Relaxed surfaces of LiHgO (I4/mmm)

Miller indices refer to the conventional cell with roughly a = 3.5 Å, c = 16.7 Å. A slab's termination, or an adsorbate's site, needn't be the most stable one. Unless it was free, the lattice is the bulk crystal's, which may come from another functional.

A (101) slab (10 Hg, 10 Li and 10 O atoms), relaxed in r2SCAN:
30
Lattice="3.5129 0 0 -1.7564 8.4542 0 0 0 29.6029" pbc="T T F"
Li -0.002 3.901 7.204
O 1.754 4.564 7.308
Hg 1.755 6.52 7.706
Hg -0.002 0.58 8.215
O -0.001 2.549 8.591
Li 1.755 3.335 8.809
Li -0.001 2.958 10.513
O 1.755 3.769 10.703
Hg 1.756 5.727 11.119
Hg 1.756 8.244 11.645
O 0 1.751 12.048
Li 1.756 2.575 12.229
Li 0 2.22 13.943
O 1.756 3.046 14.119
Hg 1.757 5.006 14.535
Hg 1.756 7.524 15.068
O 0.001 1.029 15.484
Li 1.757 1.855 15.66
Li 0 1.5 17.373
O 1.757 2.325 17.555
Hg 1.757 4.286 17.958
Hg 1.757 6.802 18.484
O 0.001 0.306 18.9
Li 1.757 1.118 19.09
Li 0.001 0.741 20.794
O 1.757 1.526 21.012
Hg 1.758 3.495 21.388
Hg 1.758 6.01 21.897
O 1.759 7.965 22.295
Li 1.759 0.175 22.399

A (100) slab (12 Hg, 12 Li and 12 O atoms), relaxed in r2SCAN:
36
Lattice="3.5129 0 0 0 16.5395 0 0 0 22.9221" pbc="T T F"
Hg 0 1.284 7.053
O 0 3.285 7.114
O 0 13.255 7.114
Hg 0 15.255 7.053
Li 1.756 3.95 7.153
Li 1.756 12.589 7.153
Li 0 4.153 8.842
O 1.756 4.982 8.81
O 1.756 11.558 8.81
Li 0 12.387 8.842
Hg 1.756 6.984 8.882
Hg 1.756 9.555 8.882
Hg 0 1.287 10.55
Hg 0 15.252 10.55
O 0 3.291 10.589
Li 1.756 4.13 10.583
Li 1.756 12.409 10.583
O 0 13.248 10.589
Li 0 4.139 12.339
O 1.756 4.978 12.333
O 1.756 11.561 12.333
Li 0 12.4 12.339
Hg 1.756 6.983 12.372
Hg 1.756 9.557 12.372
Hg 0 1.285 14.04
Hg 0 15.254 14.04
O 0 3.288 14.113
Li 1.756 4.117 14.081
Li 1.756 12.423 14.081
O 0 13.252 14.113
Li 0 4.319 15.769
O 1.756 4.985 15.808
O 1.756 11.555 15.808
Li 0 12.22 15.769
Hg 1.756 6.985 15.869
Hg 1.756 9.554 15.869
